Relaxed structures from a DFT study of one Au atom on free-standing monolayer 1H-MoS2 with Nb in place of one Mo

They can include metastable forms and reference structures, such as a clean host or a free molecule. Learned potentials proposed many of the starting structures, and made any amorphous part.

A slab (AuMo26NbS54), relaxed in r2SCAN+rVV10:
82
Lattice="14.2758 8.2421 0 -14.2758 8.2421 0 0 0 17" pbc="T T F"
S -3.173 1.843 5.899
S 3.175 1.834 5.903
S 0.006 1.885 5.876
S -7.923 4.577 5.896
S -4.755 4.582 5.898
S -1.586 4.595 5.898
S 1.593 4.597 5.897
S 4.758 4.581 5.897
S 7.925 4.576 5.897
S -12.64 7.306 5.876
S -9.498 7.324 5.897
S -6.338 7.324 5.895
S -3.169 7.332 5.895
S 0.002 7.335 5.896
S 3.173 7.334 5.895
S 6.337 7.325 5.896
S 9.496 7.323 5.89
S 12.66 7.31 5.889
S -7.931 10.073 5.897
S -4.764 10.069 5.896
S -1.586 10.076 5.899
S 1.59 10.076 5.898
S 4.765 10.074 5.895
S 7.932 10.073 5.899
S -3.187 12.805 5.891
S 0.009 12.816 5.899
S 3.186 12.814 5.898
Mo 11.062 8.25 7.45
Mo -1.601 13.698 7.45
Nb 0.036 0.021 7.454
Mo 4.761 2.75 7.455
Mo -4.757 2.753 7.456
Mo -1.592 2.771 7.457
Mo 1.597 2.774 7.456
Mo -9.504 5.492 7.454
Mo -6.34 5.495 7.454
Mo -3.171 5.506 7.454
Mo 0.004 5.508 7.454
Mo 3.176 5.508 7.454
Mo 6.341 5.495 7.454
Mo 9.509 5.491 7.453
Mo -11.075 8.239 7.456
Mo -7.918 8.24 7.454
Mo -4.757 8.241 7.453
Mo -1.585 8.247 7.454
Mo 1.588 8.248 7.454
Mo 4.758 8.246 7.453
Mo 7.918 8.239 7.455
Mo -6.347 10.987 7.454
Mo -3.183 10.981 7.455
Mo 0.005 10.989 7.456
Mo 3.182 10.986 7.454
Mo 6.349 10.989 7.454
Mo 1.603 13.721 7.457
S 12.657 7.308 8.94
S -3.174 1.842 9.006
S 3.178 1.835 9.008
S 0.007 1.889 9.029
S -7.922 4.577 9.012
S -4.755 4.585 9.011
S -1.586 4.599 9.012
S 1.594 4.601 9.012
S 4.758 4.581 9.011
S 7.924 4.575 9.011
S -12.637 7.305 9.029
S -9.495 7.323 9.012
S -6.338 7.324 9.012
S -3.17 7.332 9.012
S 0.002 7.335 9.012
S 3.173 7.335 9.012
S 6.335 7.324 9.011
S 9.495 7.325 9.008
S -7.93 10.073 9.011
S -4.766 10.067 9.011
S -1.586 10.074 9.01
S 1.593 10.074 9.011
S 4.765 10.074 9.012
S 7.93 10.074 9.01
S -3.185 12.804 9.008
S 0.008 12.815 9.006
S 3.189 12.812 9.012
Au 12.251 7.076 11.124

A slab (AuMo26NbS54), relaxed in r2SCAN+rVV10:
82
Lattice="14.2758 8.2421 0 -14.2758 8.2421 0 0 0 17" pbc="T T F"
S -3.175 1.833 5.901
S 3.172 1.833 5.901
S -0.002 1.872 5.878
S -7.918 4.576 5.896
S -4.754 4.579 5.896
S -1.588 4.59 5.895
S 1.585 4.59 5.895
S 4.751 4.578 5.896
S 7.915 4.576 5.896
S -12.648 7.315 5.875
S -9.502 7.323 5.897
S -6.338 7.325 5.895
S -3.173 7.329 5.897
S -0.002 7.331 5.899
S 3.17 7.328 5.896
S 6.336 7.324 5.894
S 9.499 7.323 5.897
S 12.645 7.315 5.875
S -7.934 10.07 5.896
S -4.766 10.071 5.897
S -1.594 10.069 5.894
S 1.592 10.068 5.893
S 4.764 10.071 5.897
S 7.931 10.071 5.896
S -3.2 12.813 5.891
S -0.001 12.825 5.911
S 3.198 12.812 5.89
Mo 1.632 13.739 7.449
Nb -0.002 0.003 7.454
Mo -4.761 2.748 7.453
Mo 4.758 2.748 7.453
Mo -1.595 2.765 7.454
Mo 1.592 2.765 7.453
Mo -9.498 5.489 7.454
Mo -6.336 5.494 7.453
Mo -3.172 5.501 7.453
Mo -0.001 5.502 7.455
Mo 3.169 5.5 7.453
Mo 6.334 5.494 7.453
Mo 9.496 5.488 7.455
Mo -11.083 8.244 7.456
Mo -7.921 8.239 7.454
Mo -4.758 8.241 7.454
Mo -1.592 8.243 7.456
Mo 1.589 8.243 7.456
Mo 4.756 8.241 7.453
Mo 7.918 8.239 7.453
Mo 11.08 8.245 7.456
Mo -6.353 10.987 7.453
Mo -3.183 10.986 7.454
Mo -0.001 10.963 7.451
Mo 3.18 10.985 7.454
Mo 6.35 10.987 7.453
Mo -1.634 13.739 7.45
S 0 12.832 8.901
S -3.176 1.838 9.007
S 3.172 1.838 9.007
S -0.002 1.875 9.03
S -7.915 4.574 9.011
S -4.754 4.579 9.01
S -1.589 4.59 9.012
S 1.586 4.59 9.012
S 4.751 4.578 9.01
S 7.912 4.574 9.011
S -12.649 7.315 9.029
S -9.499 7.324 9.012
S -6.339 7.324 9.012
S -3.176 7.326 9.012
S -0.001 7.329 9.011
S 3.173 7.326 9.012
S 6.336 7.324 9.011
S 9.496 7.324 9.011
S 12.646 7.316 9.029
S -7.934 10.071 9.01
S -4.768 10.071 9.011
S -1.594 10.069 9.009
S 1.593 10.068 9.009
S 4.765 10.07 9.011
S 7.931 10.071 9.01
S -3.201 12.814 9.009
S 3.199 12.813 9.008
Au 0.013 12.824 11.125

A slab (AuMo26NbS54), relaxed in r2SCAN+rVV10:
82
Lattice="14.2758 8.2421 0 -14.2758 8.2421 0 0 0 17" pbc="T T F"
S -0.002 1.869 6.031
S -4.761 4.571 6.059
S -1.593 4.581 6.054
S 1.589 4.581 6.054
S 4.758 4.571 6.059
S -12.639 7.298 6.054
S -9.501 7.319 6.065
S -6.34 7.315 6.058
S -3.173 7.32 6.054
S -0.002 7.321 6.053
S 3.17 7.32 6.054
S 6.337 7.315 6.058
S 9.498 7.319 6.065
S 12.635 7.298 6.054
S -11.096 10.065 6.066
S -7.93 10.064 6.061
S -4.764 10.062 6.057
S -1.589 10.064 6.058
S 1.586 10.064 6.058
S 4.761 10.062 6.057
S 7.927 10.064 6.061
S 11.093 10.065 6.066
S -6.35 12.811 6.061
S -3.187 12.801 6.06
S -0.002 12.804 6.063
S 3.184 12.801 6.06
S 6.347 12.811 6.061
Nb -0.001 0.003 7.594
Mo -1.596 2.757 7.614
Mo 1.593 2.758 7.614
Mo -6.342 5.486 7.616
Mo -3.175 5.494 7.613
Mo -0.002 5.493 7.611
Mo 3.172 5.494 7.613
Mo 6.339 5.486 7.616
Mo -11.062 8.243 7.632
Mo -7.916 8.231 7.619
Mo -4.757 8.232 7.614
Mo -1.588 8.233 7.612
Mo 1.585 8.233 7.612
Mo 4.754 8.232 7.614
Mo 7.913 8.231 7.619
Mo 11.059 8.243 7.632
Mo -9.514 10.985 7.619
Mo -6.347 10.979 7.617
Mo -3.183 10.973 7.617
Mo -0.002 10.971 7.618
Mo 3.18 10.973 7.617
Mo 6.344 10.979 7.617
Mo 9.511 10.985 7.619
Mo -4.769 13.724 7.621
Mo -1.602 13.698 7.62
Mo 1.599 13.698 7.62
Mo 4.766 13.724 7.621
S -3.18 1.84 9.171
S 3.177 1.84 9.171
S -0.002 1.865 9.185
S -4.758 4.576 9.172
S -1.59 4.585 9.17
S 1.587 4.585 9.17
S 4.755 4.576 9.172
S -9.485 7.313 9.18
S -6.334 7.315 9.175
S -3.171 7.32 9.171
S -0.002 7.32 9.169
S 3.168 7.32 9.171
S 6.331 7.315 9.175
S 9.482 7.313 9.18
S -7.928 10.066 9.175
S -4.764 10.059 9.174
S -1.592 10.058 9.171
S 1.589 10.058 9.171
S 4.761 10.059 9.174
S 7.924 10.066 9.175
S -6.354 12.809 9.175
S -3.191 12.792 9.177
S -0.002 12.801 9.165
S 3.187 12.792 9.177
S 6.351 12.809 9.175
S -1.634 15.525 9.179
S 1.631 15.525 9.179
Au -0.003 15.403 10.969

A slab (AuMo26NbS54), relaxed in r2SCAN+rVV10:
82
Lattice="14.2758 8.2421 0 -14.2758 8.2421 0 0 0 17" pbc="T T F"
S 0.678 15.546 6
Au -1.521 15.588 7.334
S -9.533 7.321 7.747
S -0.048 1.855 7.836
S 3.13 1.858 7.773
S -4.775 4.57 7.772
S -1.615 4.57 7.809
S 1.55 4.583 7.799
S 4.726 4.59 7.77
S 7.914 4.586 7.773
S -6.359 7.321 7.755
S -3.193 7.321 7.779
S -0.032 7.32 7.795
S 3.134 7.329 7.778
S 6.316 7.324 7.763
S 9.522 7.315 7.778
S 11.11 10.038 7.811
S -7.956 10.081 7.755
S -4.78 10.078 7.767
S -1.614 10.066 7.79
S 1.546 10.071 7.79
S 4.723 10.07 7.766
S 7.907 10.07 7.763
S -3.189 12.849 7.791
S -0.062 12.817 7.834
S 3.118 12.813 7.781
S 6.313 12.817 7.758
S 1.476 15.546 7.866
Mo 4.733 2.753 9.318
Mo -6.373 5.491 9.314
Mo -3.207 5.498 9.343
Mo 3.146 5.503 9.338
Mo 6.318 5.496 9.323
Mo 9.498 5.499 9.344
Mo -7.95 8.238 9.303
Mo -4.786 8.243 9.322
Mo -1.62 8.239 9.346
Mo 1.556 8.242 9.346
Mo 4.731 8.242 9.324
Mo 7.902 8.236 9.32
Mo -11.098 8.262 9.303
Mo -6.372 10.989 9.318
Mo -3.205 10.99 9.335
Mo 3.146 10.984 9.334
Mo 6.314 10.985 9.316
Mo 9.487 10.982 9.331
Mo 4.725 13.736 9.315
Mo -1.628 2.753 9.387
Mo 1.567 2.765 9.368
Mo -0.032 5.498 9.36
Mo 11.054 8.223 9.366
Mo -0.04 10.978 9.36
Mo -1.642 13.728 9.384
Mo 1.535 13.693 9.369
Nb -0.055 0.041 9.461
S -4.803 4.574 10.884
S -1.632 4.601 10.92
S 1.572 4.601 10.913
S 4.738 4.578 10.882
S 7.897 4.574 10.882
S -12.655 7.319 10.928
S -9.528 7.329 10.862
S -6.376 7.323 10.869
S -3.215 7.33 10.895
S -0.031 7.333 10.908
S 3.153 7.332 10.893
S 6.317 7.326 10.878
S 9.469 7.33 10.906
S -11.107 10.069 10.886
S -7.957 10.066 10.867
S -4.796 10.071 10.882
S -1.631 10.066 10.904
S 1.564 10.07 10.904
S 4.739 10.07 10.882
S 7.895 10.069 10.875
S 11.045 10.062 10.916
S -3.208 12.807 10.919
S -0.057 12.802 10.936
S 3.163 12.806 10.896
S 6.314 12.82 10.868
S -0.016 1.9 11
S 12.596 7.301 10.951

A slab (AuMo26NbS54), relaxed in r2SCAN+rVV10:
82
Lattice="14.2758 8.2421 0 -14.2758 8.2421 0 0 0 17" pbc="T T F"
Au 1.997 15.305 5.876
S 3.156 1.828 7.994
S -0.025 1.876 7.971
S -4.775 4.567 7.99
S -1.612 4.587 7.988
S 1.569 4.585 7.988
S 4.738 4.571 7.99
S 7.905 4.563 7.989
S -9.513 7.31 7.993
S -6.352 7.31 7.989
S -3.191 7.321 7.989
S -0.02 7.321 7.989
S 3.153 7.318 7.988
S 6.32 7.31 7.989
S 9.477 7.308 7.988
S 12.619 7.291 7.972
S -7.948 10.06 7.99
S -4.782 10.059 7.988
S -1.61 10.06 7.99
S 1.569 10.059 7.99
S 4.749 10.052 7.989
S 7.912 10.058 7.99
S 11.08 10.063 7.992
S -3.207 12.797 7.988
S -0.025 12.801 7.994
S 3.168 12.79 7.993
S 6.334 12.803 7.99
S 1.6 15.536 8.06
Mo 4.739 2.738 9.544
Mo -1.614 2.76 9.544
Mo 1.575 2.756 9.543
Mo -6.359 5.481 9.547
Mo -3.194 5.493 9.547
Mo -0.021 5.494 9.546
Mo 3.154 5.492 9.546
Mo 6.322 5.48 9.547
Mo 9.487 5.478 9.546
Mo -11.08 8.235 9.55
Mo -7.935 8.224 9.546
Mo -4.775 8.231 9.547
Mo -1.606 8.233 9.546
Mo 1.567 8.232 9.546
Mo 4.739 8.226 9.547
Mo 7.901 8.226 9.547
Mo 11.058 8.225 9.544
Nb 14.222 8.25 9.546
Mo -6.367 10.975 9.546
Mo -3.2 10.972 9.546
Mo -0.022 10.975 9.544
Mo 3.165 10.966 9.546
Mo 6.33 10.973 9.547
Mo 9.497 10.977 9.546
Mo -1.62 13.707 9.543
Mo 4.749 13.718 9.548
Mo 1.583 13.684 9.551
S 3.155 1.828 11.101
S -0.024 1.871 11.124
S -4.775 4.566 11.104
S -1.611 4.583 11.104
S 1.568 4.581 11.102
S 4.737 4.568 11.102
S -9.514 7.308 11.11
S -6.355 7.311 11.105
S -3.191 7.32 11.105
S -0.019 7.321 11.104
S 3.152 7.318 11.105
S 6.32 7.309 11.105
S 9.481 7.31 11.104
S 12.623 7.292 11.124
S -7.95 10.059 11.102
S -4.782 10.06 11.105
S -1.608 10.062 11.102
S 1.569 10.062 11.102
S 4.746 10.054 11.105
S 7.913 10.059 11.104
S 11.083 10.062 11.097
S -6.37 12.805 11.104
S -3.203 12.8 11.102
S -0.027 12.801 11.101
S 3.169 12.791 11.11
S 6.333 12.804 11.104
S 1.598 15.538 11.111

A slab (AuMo26NbS54), relaxed in r2SCAN+rVV10:
82
Lattice="14.2758 8.2421 0 -14.2758 8.2421 0 0 0 17" pbc="T T F"
Au -0.948 0.55 6.029
S -3.19 1.842 7.836
S -0.015 1.891 7.823
S -7.937 4.582 7.833
S -4.77 4.591 7.831
S -1.603 4.608 7.824
S 1.591 4.615 7.821
S 4.754 4.587 7.826
S 7.916 4.578 7.826
S -12.661 7.31 7.817
S -9.511 7.325 7.831
S -6.352 7.327 7.83
S -3.184 7.338 7.828
S -0.007 7.34 7.826
S 3.168 7.343 7.827
S 6.329 7.33 7.828
S 9.484 7.327 7.824
S 12.631 7.31 7.823
S -11.093 10.075 7.83
S -7.935 10.074 7.829
S -4.775 10.069 7.827
S -1.596 10.074 7.826
S 1.584 10.077 7.829
S 4.754 10.079 7.83
S 7.915 10.078 7.831
S -3.201 12.799 7.821
S 0.004 12.812 7.83
S 3.176 12.816 7.831
Mo -4.774 2.756 9.383
Mo -1.613 2.779 9.381
Mo 1.608 2.784 9.369
Mo 4.757 2.754 9.382
Mo -9.519 5.496 9.391
Mo -6.353 5.5 9.389
Mo -3.182 5.511 9.385
Mo -0.007 5.509 9.38
Mo 3.17 5.514 9.382
Mo 6.335 5.5 9.384
Mo 9.501 5.494 9.38
Nb -14.274 8.241 9.408
Mo -11.091 8.244 9.387
Mo -7.932 8.243 9.388
Mo -4.769 8.244 9.387
Mo -1.595 8.248 9.384
Mo 1.58 8.25 9.385
Mo 7.912 8.243 9.385
Mo 11.063 8.249 9.381
Mo 4.751 8.25 9.387
Mo -6.354 10.991 9.385
Mo -3.191 10.981 9.382
Mo -0.007 10.988 9.383
Mo 3.171 10.99 9.388
Mo 6.337 10.994 9.389
Mo -1.607 13.7 9.369
Mo 1.591 13.725 9.387
S -3.187 1.84 10.938
S 3.168 1.844 10.935
S 0.002 1.892 10.948
S -7.936 4.582 10.948
S -4.766 4.585 10.943
S -1.597 4.601 10.941
S 1.588 4.598 10.936
S 4.751 4.586 10.94
S 7.92 4.581 10.94
S -9.514 7.33 10.947
S -6.351 7.329 10.947
S -3.181 7.336 10.944
S -0.007 7.334 10.94
S 3.166 7.338 10.944
S 6.332 7.329 10.944
S 9.493 7.325 10.941
S -7.938 10.079 10.942
S -4.772 10.074 10.944
S -1.596 10.077 10.94
S 1.578 10.078 10.943
S 4.754 10.077 10.947
S 7.922 10.077 10.943
S -3.188 12.81 10.936
S -0.012 12.818 10.935
S 3.171 12.816 10.947
S -1.638 15.537 10.948
S -12.657 7.308 10.971

A slab (AuMo26NbS54), relaxed in r2SCAN+rVV10:
82
Lattice="14.2758 8.2421 0 -14.2758 8.2421 0 0 0 17" pbc="T T F"
S -4.746 4.562 6.197
S -1.578 4.566 6.208
S 1.604 4.566 6.208
S 4.772 4.562 6.197
S -9.502 7.316 6.209
S -6.33 7.31 6.187
S -3.159 7.316 6.186
S 0.013 7.31 6.193
S 3.184 7.316 6.186
S 6.356 7.31 6.186
S 9.527 7.316 6.208
S -11.093 10.059 6.228
S -7.921 10.062 6.197
S -4.749 10.06 6.187
S -1.57 10.062 6.197
S 1.596 10.062 6.197
S 4.775 10.06 6.186
S 7.947 10.062 6.197
S 11.118 10.059 6.228
S -6.33 12.809 6.194
S -3.158 12.804 6.209
S 0.013 12.81 6.228
S 3.183 12.803 6.209
S 6.355 12.809 6.194
S 0.013 1.833 6.264
S -1.586 15.548 6.264
S 1.611 15.548 6.264
Mo -6.331 5.482 7.748
Mo 6.357 5.482 7.748
Mo -4.746 8.229 7.742
Mo -1.575 8.229 7.748
Mo 1.6 8.229 7.748
Mo 4.771 8.229 7.742
Mo -6.332 10.975 7.748
Mo 6.357 10.975 7.748
Mo -1.6 2.766 7.794
Mo 1.626 2.767 7.794
Mo -3.166 5.495 7.752
Mo 0.013 5.491 7.761
Mo 3.191 5.495 7.752
Mo -11.049 8.235 7.794
Mo -7.903 8.227 7.752
Mo 7.929 8.227 7.752
Mo 11.075 8.235 7.793
Mo -9.496 10.98 7.766
Mo -3.169 10.964 7.752
Mo 0.013 10.967 7.766
Mo 3.194 10.964 7.752
Mo 9.522 10.981 7.766
Mo -4.754 13.718 7.762
Mo -1.588 13.684 7.794
Mo 1.614 13.684 7.794
Mo 4.78 13.719 7.762
Nb 0.013 16.471 7.856
S -4.752 4.578 9.311
S -1.592 4.613 9.325
S 1.618 4.613 9.325
S 4.778 4.577 9.311
S -9.455 7.305 9.325
S -6.32 7.312 9.305
S -3.164 7.324 9.305
S 0.013 7.324 9.309
S 3.19 7.324 9.305
S 6.346 7.311 9.305
S 9.48 7.306 9.325
S -1.581 10.049 9.311
S 1.606 10.048 9.311
S -11.066 10.075 9.336
S -7.905 10.06 9.311
S -4.753 10.051 9.305
S 4.779 10.05 9.305
S 7.93 10.06 9.311
S 11.091 10.074 9.337
S -6.341 12.802 9.309
S -3.191 12.768 9.326
S 0.013 12.778 9.337
S 3.216 12.768 9.325
S 6.367 12.802 9.309
S 0.013 1.995 9.402
S -1.725 15.468 9.402
S 1.751 15.467 9.403
Au -14.263 8.234 10.814
